Relaxed crystal structures

Li4La3Sb4 (Immm), relaxed in r2SCAN+rVV10:
{"group": "Immm", "cell": {"a": 4.487, "b": 8.221, "c": 15.164}, "sites": [["Li", "8l", 0, 0.3153, 0.3231], ["La", "2a", 0, 0, 0], ["La", "4j", 0.5, 0, 0.3846], ["Sb", "4h", 0, 0.2206, 0.5], ["Sb", "4i", 0, 0, 0.2233]]}

YCu2Sb2 (Cmcm), relaxed in r2SCAN+rVV10:
{"group": "Cmcm", "cell": {"a": 4.279, "b": 22.221, "c": 4.266}, "sites": [["Y", "4c", 0, 0.1402, 0.25], ["Cu", "4c", 0, 0.5293, 0.25], ["Cu", "4c", 0, 0.9715, 0.25], ["Sb", "4c", 0, 0.4019, 0.25], ["Sb", "4c", 0, 0.7499, 0.25]]}

YCu2Sb2 (P4/nmm), relaxed in r2SCAN+rVV10:
{"group": "P4/nmm", "origin": 2, "cell": {"a": 4.516, "c": 10.146}, "sites": [["Y", "2c", 0.25, 0.25, 0.2559], ["Cu", "2b", 0.75, 0.25, 0.5], ["Cu", "2c", 0.25, 0.25, 0.8711], ["Sb", "2a", 0.75, 0.25, 0], ["Sb", "2c", 0.25, 0.25, 0.6302]]}

LaAg2Sb2 (P4/nmm), relaxed in r2SCAN+rVV10:
{"group": "P4/nmm", "origin": 2, "cell": {"a": 4.771, "c": 11.079}, "sites": [["La", "2c", 0.25, 0.25, 0.2444], ["Ag", "2b", 0.75, 0.25, 0.5], ["Ag", "2c", 0.25, 0.25, 0.8707], ["Sb", "2a", 0.75, 0.25, 0], ["Sb", "2c", 0.25, 0.25, 0.6353]]}
